Relaxed structures from a DFT study of the etch step (*O)SiF3 + H2O(g) → *OH + SiF3(OH)(g) (H2O breaking the last Si-O back bond; once the site has reacted with 2 HF) on amorphous SiO2 with 4.1 OH per nm²

They can include metastable forms and reference structures, such as a clean host or a free molecule. Learned potentials proposed many of the starting structures, and made any amorphous part.

A slab (F3H15O60Si29), relaxed in r2SCAN+rVV10 with the first 34 atoms held:
107
Lattice="12.0481 0 0 -0.1842 12.0409 0 0 0 27.5" pbc="T T F"
H 6.495 8.504 6
H 1.397 2.37 6.221
H 5.891 4.253 6.189
H 11.44 11.547 6.235
O 0.269 11.591 6.618
O 0.771 2.226 6.933
O 8.161 3.645 7.092
H 10.633 4.226 7.212
Si 6.606 3.958 7.436
Si 6.571 8.685 7.449
Si 0.771 0.764 7.654
O 7.192 10.182 7.743
H 2.94 4.14 7.884
Si 9.444 3.98 8.027
O 5.941 2.668 8.148
O 7.549 7.546 8.092
O 5.076 8.57 8.086
O 2.237 0.405 8.21
O 6.488 5.182 8.481
O 9.145 0.083 8.704
O 11.695 0.874 8.784
O 9.067 5.368 8.81
O 3.884 10.753 8.875
O 9.703 2.679 8.951
Si 7.654 6.183 8.968
Si 7.948 10.878 9
Si 3.326 0.06 9.347
Si 10.2 1.178 9.301
Si 4.285 9.267 9.312
O 8.806 9.659 9.647
O 2.968 8.441 9.835
O 6.863 11.426 10.101
O 5.329 9.28 10.562
O 2.308 11.819 10.685
Si 2.953 4.268 9.347
O 2.964 5.866 9.492
Si 5.346 2.518 9.647
O 4.48 1.151 9.658
O 4.326 3.712 9.997
O 1.727 3.56 10.166
O 7.327 6.465 10.525
Si 2.853 7.02 10.586
O 6.584 2.658 10.68
O 10.259 1.053 10.905
Si 9.254 9.517 11.202
O 1.439 6.788 11.344
O 10.79 9.896 11.429
O 4.159 7.033 11.566
O 11.718 3.095 11.747
Si 1.285 3.242 11.706
O 8.998 8.028 11.748
Si 7.141 11.527 11.715
O 9.032 3.159 11.898
Si 7.674 7.129 11.946
Si 4.972 8.408 11.913
Si 10.378 2.225 12.025
Si 7.526 2.532 11.99
Si 2.036 0.261 12.149
O 8.336 10.516 12.072
O 7.779 0.953 12.16
O 2.018 1.887 12.24
O 0.351 11.758 12.274
O 6.415 8.001 12.515
O 1.714 4.515 12.64
Si 11.613 10.424 12.711
Si 1.215 6.058 12.781
O 5.941 11.2 12.764
O 4.005 9.23 12.901
O 8.004 6.036 13.078
O 0.537 9.205 13.13
O 6.735 3.045 13.308
O 2.77 11.58 13.271
O 11.74 6.077 13.355
O 10.44 1.552 13.481
O 2.028 7.038 13.81
H 7.141 3.696 13.917
O 10.678 10.951 13.93
Si 3.4 10.269 13.991
Si 1.254 8.387 14.341
H 6.453 1.574 14.356
Si 6.025 11.315 14.404
Si 10.913 0.42 14.544
Si 8.255 6.197 14.672
O 6.437 0.791 14.943
Si 11.363 6.415 14.926
O 2.345 9.436 14.918
O 4.604 10.757 14.943
O 0.393 0.685 15.031
O 9.765 6.598 15.026
H 7.312 9.528 15.016
O 7.238 10.49 15.091
O 7.793 4.731 15.189
H 6.411 7.271 15.313
O 7.362 7.414 15.305
O 0.087 7.811 15.317
H 0.524 1.404 15.655
O 9.865 0.491 15.77
O 11.89 5.271 15.929
H 8.104 4.273 15.98
H 11.406 4.456 16.102
H 7.245 0.75 16.474
F 10.731 2.601 16.658
F 8.39 2.723 16.795
Si 9.487 1.545 16.945
H 7.893 11.591 16.914
O 7.883 0.465 17.177
F 9.895 1.16 18.418

A slab (F3H15O60Si29), relaxed in r2SCAN+rVV10 with the first 34 atoms held:
107
Lattice="12.0481 0 0 -0.1842 12.0409 0 0 0 27.5" pbc="T T F"
H 6.495 8.504 6
H 1.397 2.37 6.221
H 5.891 4.253 6.189
H 11.44 11.547 6.235
O 0.269 11.591 6.618
O 0.771 2.226 6.933
O 8.161 3.645 7.092
H 10.633 4.226 7.212
Si 6.606 3.958 7.436
Si 6.571 8.685 7.449
Si 0.771 0.764 7.654
O 7.192 10.182 7.743
H 2.94 4.14 7.884
Si 9.444 3.98 8.027
O 5.941 2.668 8.148
O 7.549 7.546 8.092
O 5.076 8.57 8.086
O 2.237 0.405 8.21
O 6.488 5.182 8.481
O 9.145 0.083 8.704
O 11.695 0.874 8.784
O 9.067 5.368 8.81
O 3.884 10.753 8.875
O 9.703 2.679 8.951
Si 7.654 6.183 8.968
Si 7.948 10.878 9
Si 3.326 0.06 9.347
Si 10.2 1.178 9.301
Si 4.285 9.267 9.312
O 8.806 9.659 9.647
O 2.968 8.441 9.835
O 6.863 11.426 10.101
O 5.329 9.28 10.562
O 2.308 11.819 10.685
Si 2.974 4.273 9.35
O 2.996 5.871 9.49
Si 5.351 2.509 9.637
O 4.479 1.15 9.66
O 4.345 3.71 10.006
O 1.75 3.582 10.182
O 7.334 6.437 10.537
O 6.634 2.628 10.612
Si 2.869 7.022 10.587
O 10.271 1.046 10.903
Si 9.237 9.505 11.212
O 1.452 6.786 11.339
O 10.776 9.892 11.442
O 4.166 7.04 11.574
O 11.737 3.104 11.735
Si 1.302 3.257 11.717
Si 7.133 11.54 11.714
O 9.067 3.165 11.846
O 8.981 8.01 11.757
Si 7.566 2.541 11.925
Si 4.98 8.417 11.923
Si 10.406 2.227 12.012
Si 7.659 7.102 11.968
O 8.319 10.518 12.069
Si 2.042 0.266 12.153
O 7.778 0.97 12.182
O 2.027 1.894 12.24
O 0.355 11.768 12.32
O 6.422 8.01 12.515
O 1.713 4.529 12.666
Si 11.588 10.438 12.726
O 5.911 11.252 12.742
Si 1.24 6.085 12.79
O 4.007 9.254 12.89
O 7.925 6.001 13.132
O 6.762 3.164 13.195
O 0.525 9.229 13.155
O 2.793 11.608 13.273
H 6.994 4.067 13.446
O 11.771 6.125 13.376
O 10.466 1.559 13.464
O 2.06 7.074 13.802
O 10.599 10.954 13.908
Si 3.437 10.298 13.99
H 6.204 1.689 14.169
Si 1.3 8.428 14.341
Si 6.007 11.431 14.383
Si 10.777 0.412 14.565
Si 8.317 6.292 14.705
O 9.725 7.098 14.738
O 6.268 0.962 14.811
Si 11.256 6.626 14.853
O 2.376 9.479 14.919
O 4.638 10.781 14.94
O 7.232 10.614 15.04
O 0.164 0.75 15.233
H 8.049 11.092 15.246
H 7.124 8.084 15.35
O 8.482 4.818 15.392
O 0.159 7.856 15.35
O 7.167 7.127 15.454
O 9.566 0.468 15.651
H 9.342 4.703 15.836
H 7.266 1.694 15.888
O 11.208 5.402 15.919
H 8.015 3.104 15.971
H 0.19 0.693 16.197
H 11.972 4.887 16.181
O 7.907 2.239 16.411
Si 9.508 1.373 17.04
F 10.074 2.882 16.982
F 10.904 0.809 17.68
F 8.574 0.77 18.164

A slab (F3H15O60Si29), relaxed in r2SCAN+rVV10 with the first 34 atoms held:
107
Lattice="12.0481 0 0 -0.1842 12.0409 0 0 0 27.5" pbc="T T F"
H 6.495 8.504 6
H 1.397 2.37 6.221
H 5.891 4.253 6.189
H 11.44 11.547 6.235
O 0.269 11.591 6.618
O 0.771 2.226 6.933
O 8.161 3.645 7.092
H 10.633 4.226 7.212
Si 6.606 3.958 7.436
Si 6.571 8.685 7.449
Si 0.771 0.764 7.654
O 7.192 10.182 7.743
H 2.94 4.14 7.884
Si 9.444 3.98 8.027
O 5.941 2.668 8.148
O 7.549 7.546 8.092
O 5.076 8.57 8.086
O 2.237 0.405 8.21
O 6.488 5.182 8.481
O 9.145 0.083 8.704
O 11.695 0.874 8.784
O 9.067 5.368 8.81
O 3.884 10.753 8.875
O 9.703 2.679 8.951
Si 7.654 6.183 8.968
Si 7.948 10.878 9
Si 3.326 0.06 9.347
Si 10.2 1.178 9.301
Si 4.285 9.267 9.312
O 8.806 9.659 9.647
O 2.968 8.441 9.835
O 6.863 11.426 10.101
O 5.329 9.28 10.562
O 2.308 11.819 10.685
Si 2.959 4.27 9.347
O 2.972 5.868 9.493
Si 5.348 2.516 9.649
O 4.48 1.151 9.658
O 4.333 3.714 9.997
O 1.737 3.561 10.171
O 7.327 6.466 10.522
Si 2.86 7.021 10.59
O 6.577 2.643 10.697
O 10.27 1.056 10.906
Si 9.249 9.51 11.203
O 1.444 6.789 11.344
O 10.78 9.913 11.433
O 4.165 7.035 11.568
O 11.723 3.103 11.741
Si 1.291 3.247 11.71
O 9.007 8.019 11.744
Si 7.141 11.532 11.704
O 9.035 3.162 11.886
Si 7.678 7.119 11.946
Si 4.984 8.406 11.918
Si 10.384 2.236 12.019
Si 7.536 2.523 11.997
O 8.316 10.498 12.084
Si 2.043 0.26 12.154
O 7.816 0.943 12.152
O 2.016 1.887 12.245
O 0.355 11.761 12.309
O 6.434 8.015 12.506
O 1.711 4.52 12.647
Si 11.598 10.432 12.721
O 5.92 11.237 12.734
Si 1.215 6.067 12.785
O 4.017 9.239 12.899
O 8 6.023 13.068
O 0.512 9.216 13.157
O 6.769 3.012 13.337
O 2.784 11.584 13.276
O 11.738 6.095 13.352
O 10.452 1.572 13.481
O 2.028 7.052 13.807
H 7.218 3.644 13.941
O 10.616 10.959 13.916
Si 3.412 10.266 13.995
H 6.52 1.533 14.399
Si 1.256 8.392 14.352
Si 6.037 11.278 14.368
Si 10.852 0.425 14.55
Si 8.245 6.169 14.669
H 8.084 10.426 14.656
Si 11.318 6.457 14.907
O 9.734 6.739 14.947
O 2.349 9.446 14.918
O 4.625 10.755 14.945
O 6.541 0.722 14.95
O 7.18 10.267 14.959
O 0.303 0.637 15.129
O 8.054 4.619 15.117
O 0.094 7.815 15.332
H 7.145 8.058 15.264
O 7.166 7.105 15.412
O 9.715 0.466 15.712
H 0.439 1.381 15.722
O 11.763 5.293 15.929
H 8.15 4.27 16.008
H 11.27 4.473 16.035
H 7.232 0.601 16.499
F 10.686 2.518 16.646
F 8.348 2.666 16.883
Si 9.437 1.485 16.955
O 7.818 0.433 17.284
H 7.809 11.524 17.274
F 9.923 1.018 18.382

A slab (H14O59Si28), relaxed in r2SCAN+rVV10 with the first 34 atoms held:
101
Lattice="12.0481 0 0 -0.1842 12.0409 0 0 0 27.5" pbc="T T F"
H 6.495 8.504 6
H 1.397 2.37 6.221
H 5.891 4.253 6.189
H 11.44 11.547 6.235
O 0.269 11.591 6.618
O 0.771 2.226 6.933
O 8.161 3.645 7.092
H 10.633 4.226 7.212
Si 6.606 3.958 7.436
Si 6.571 8.685 7.449
Si 0.771 0.764 7.654
O 7.192 10.182 7.743
H 2.94 4.14 7.884
Si 9.444 3.98 8.027
O 5.941 2.668 8.148
O 7.549 7.546 8.092
O 5.076 8.57 8.086
O 2.237 0.405 8.21
O 6.488 5.182 8.481
O 9.145 0.083 8.704
O 11.695 0.874 8.784
O 9.067 5.368 8.81
O 3.884 10.753 8.875
O 9.703 2.679 8.951
Si 7.654 6.183 8.968
Si 7.948 10.878 9
Si 3.326 0.06 9.347
Si 10.2 1.178 9.301
Si 4.285 9.267 9.312
O 8.806 9.659 9.647
O 2.968 8.441 9.835
O 6.863 11.426 10.101
O 5.329 9.28 10.562
O 2.308 11.819 10.685
Si 2.941 4.27 9.353
O 2.976 5.867 9.497
Si 5.345 2.519 9.648
O 4.484 1.148 9.66
O 4.309 3.7 9.999
O 1.706 3.588 10.191
O 7.348 6.466 10.528
Si 2.871 7.023 10.591
O 6.578 2.68 10.685
O 10.259 1.04 10.904
Si 9.284 9.525 11.193
O 1.456 6.791 11.349
O 10.835 9.891 11.372
O 4.17 7.042 11.574
Si 1.276 3.247 11.731
Si 7.155 11.523 11.709
O 11.717 3.049 11.81
O 9.017 8.042 11.752
O 9.041 3.14 11.915
Si 7.692 7.135 11.95
Si 4.992 8.415 11.922
Si 7.523 2.542 11.994
Si 2.052 0.276 12.149
Si 10.368 2.182 12.054
O 8.398 10.562 12.056
O 7.753 0.96 12.152
O 2.044 1.901 12.243
O 0.362 11.788 12.316
O 6.442 8.024 12.5
O 1.681 4.524 12.676
Si 11.654 10.408 12.663
Si 1.215 6.081 12.787
O 5.974 11.15 12.758
O 4.018 9.244 12.902
O 0.631 9.219 13.046
O 8.004 6.046 13.091
O 6.75 3.069 13.318
O 11.737 6.145 13.348
O 2.794 11.611 13.275
O 10.393 1.456 13.491
O 2.04 7.041 13.83
H 7.193 3.694 13.919
O 10.672 10.818 13.885
Si 3.439 10.299 13.985
Si 1.296 8.428 14.304
H 6.536 1.457 14.375
Si 6.102 11.223 14.402
Si 10.624 0.257 14.552
Si 8.23 6.277 14.686
O 6.728 0.665 14.909
Si 11.29 6.57 14.875
O 9.719 6.872 14.929
O 2.365 9.482 14.911
O 4.636 10.801 14.939
O 7.178 10.161 14.998
O 8.04 4.749 15.236
H 8.051 10.546 15.197
O 0.091 7.924 15.272
H 7.174 8.204 15.257
H 8.513 0.582 15.357
O 11.943 0.692 15.395
O 7.157 7.242 15.39
O 9.323 0.062 15.502
O 11.553 5.371 15.931
H 0.372 4.971 16
H 0.185 0.118 16.106
H 8.052 4.591 16.182

A slab (H14O59Si28), relaxed in r2SCAN+rVV10 with the first 34 atoms held:
101
Lattice="12.0481 0 0 -0.1842 12.0409 0 0 0 27.5" pbc="T T F"
H 6.495 8.504 6
H 1.397 2.37 6.221
H 5.891 4.253 6.189
H 11.44 11.547 6.236
O 0.269 11.59 6.618
O 0.771 2.226 6.933
O 8.161 3.645 7.092
H 10.634 4.226 7.212
Si 6.606 3.958 7.436
Si 6.571 8.685 7.449
Si 0.771 0.764 7.654
O 7.192 10.182 7.744
H 2.94 4.14 7.884
Si 9.444 3.98 8.027
O 5.941 2.668 8.148
O 7.549 7.546 8.092
O 5.076 8.57 8.086
O 2.237 0.405 8.21
O 6.488 5.182 8.481
O 9.145 0.083 8.704
O 11.695 0.874 8.784
O 9.067 5.368 8.81
O 3.884 10.753 8.875
O 9.703 2.679 8.951
Si 7.654 6.183 8.968
Si 7.948 10.878 9
Si 3.326 0.06 9.346
Si 10.2 1.178 9.301
Si 4.285 9.267 9.312
O 8.806 9.659 9.647
O 2.968 8.441 9.835
O 6.863 11.426 10.101
O 5.329 9.28 10.562
O 2.308 11.819 10.685
Si 2.94 4.27 9.352
O 2.975 5.867 9.497
Si 5.344 2.52 9.648
O 4.484 1.148 9.661
O 4.309 3.701 9.999
O 1.707 3.588 10.19
O 7.348 6.468 10.527
Si 2.87 7.023 10.592
O 6.577 2.68 10.687
O 10.261 1.041 10.904
Si 9.284 9.524 11.192
O 1.457 6.793 11.352
O 10.836 9.891 11.373
O 4.171 7.042 11.575
Si 1.277 3.248 11.732
Si 7.156 11.522 11.709
O 11.718 3.051 11.81
O 9.017 8.041 11.752
O 9.042 3.14 11.915
Si 7.692 7.135 11.949
Si 4.992 8.415 11.922
Si 7.524 2.541 11.994
Si 2.053 0.276 12.149
Si 10.37 2.183 12.054
O 8.398 10.561 12.056
O 7.756 0.959 12.15
O 2.044 1.902 12.242
O 0.363 11.786 12.318
O 6.443 8.024 12.501
O 1.684 4.525 12.675
Si 11.652 10.408 12.664
Si 1.218 6.081 12.79
O 5.974 11.151 12.758
O 4.019 9.245 12.903
O 0.628 9.218 13.05
O 8.004 6.044 13.088
O 6.753 3.066 13.32
O 2.797 11.612 13.274
O 11.741 6.145 13.353
O 10.395 1.457 13.491
O 2.043 7.043 13.832
H 7.203 3.683 13.925
O 10.669 10.82 13.884
Si 3.442 10.3 13.985
Si 1.299 8.429 14.305
H 6.538 1.458 14.374
Si 6.104 11.223 14.402
Si 10.624 0.258 14.553
Si 8.237 6.266 14.684
O 6.73 0.666 14.908
Si 11.295 6.571 14.88
O 9.723 6.866 14.928
O 2.367 9.485 14.911
O 4.638 10.802 14.939
O 7.179 10.161 14.998
O 8.059 4.733 15.224
H 8.052 10.545 15.197
O 0.097 7.924 15.278
H 7.173 8.184 15.26
H 8.511 0.581 15.355
O 11.945 0.691 15.394
O 7.161 7.223 15.395
O 9.325 0.067 15.505
O 11.558 5.375 15.941
H 0.175 0.128 16.119
H 0.401 5.059 16.095
H 8.158 4.551 16.16

A slab (H14O59Si28), relaxed in r2SCAN+rVV10 with the first 34 atoms held:
101
Lattice="12.0481 0 0 -0.1842 12.0409 0 0 0 27.5" pbc="T T F"
H 6.495 8.504 6
H 1.397 2.37 6.221
H 5.891 4.253 6.189
H 11.44 11.547 6.235
O 0.269 11.591 6.618
O 0.771 2.226 6.933
O 8.161 3.645 7.092
H 10.633 4.226 7.212
Si 6.606 3.958 7.436
Si 6.571 8.685 7.449
Si 0.771 0.764 7.654
O 7.192 10.182 7.743
H 2.94 4.14 7.884
Si 9.444 3.98 8.027
O 5.941 2.668 8.148
O 7.549 7.546 8.092
O 5.076 8.57 8.086
O 2.237 0.405 8.21
O 6.488 5.182 8.481
O 9.145 0.083 8.704
O 11.695 0.874 8.784
O 9.067 5.368 8.81
O 3.884 10.753 8.875
O 9.703 2.679 8.951
Si 7.654 6.183 8.968
Si 7.948 10.878 9
Si 3.326 0.06 9.347
Si 10.2 1.178 9.301
Si 4.285 9.267 9.312
O 8.806 9.659 9.647
O 2.968 8.441 9.835
O 6.863 11.426 10.101
O 5.329 9.28 10.562
O 2.308 11.819 10.685
Si 2.967 4.269 9.348
O 2.989 5.868 9.482
Si 5.35 2.51 9.645
O 4.479 1.149 9.655
O 4.339 3.71 10.001
O 1.743 3.575 10.181
O 7.336 6.463 10.528
Si 2.87 7.018 10.581
O 6.598 2.618 10.668
O 10.272 1.039 10.904
Si 9.223 9.519 11.215
O 1.45 6.784 11.327
O 10.743 9.955 11.45
O 4.173 7.029 11.561
Si 1.301 3.245 11.719
Si 7.1 11.551 11.704
O 11.738 3.075 11.754
O 9 8.023 11.76
O 9.062 3.152 11.864
Si 4.984 8.403 11.918
Si 10.397 2.209 12.028
Si 7.558 2.53 11.966
Si 7.677 7.111 11.958
O 8.244 10.472 12.099
Si 2.05 0.266 12.155
O 7.818 0.948 12.174
O 2.048 1.894 12.243
O 0.353 11.794 12.322
O 6.432 8.004 12.52
O 1.697 4.526 12.66
Si 11.585 10.469 12.729
O 5.832 11.308 12.679
Si 1.211 6.077 12.77
O 4.005 9.225 12.894
O 7.999 6.007 13.081
O 0.517 9.248 13.128
O 6.78 3.134 13.249
O 11.724 6.12 13.319
O 2.781 11.58 13.277
O 10.443 1.552 13.488
O 2.009 7.068 13.796
H 7.322 3.633 13.894
O 10.61 10.957 13.933
Si 3.425 10.267 13.99
H 7.819 10.384 14.169
H 6.263 1.776 14.256
Si 1.252 8.423 14.325
Si 5.913 11.541 14.318
Si 10.711 0.416 14.615
Si 8.308 6.075 14.669
O 5.999 1.016 14.807
O 7.301 10.836 14.848
Si 11.316 6.513 14.865
O 9.729 6.805 14.915
O 2.346 9.459 14.914
O 4.641 10.745 14.932
O 8.32 4.488 15.071
O 0.084 0.848 15.278
O 0.076 7.869 15.305
O 7.161 6.803 15.538
H 11.626 4.422 15.636
H 8.58 11.926 15.573
O 9.564 0.413 15.742
H 7.164 7.754 15.661
O 11.742 5.339 15.893
H 8.239 4.238 15.995
H 0.324 0.442 16.113
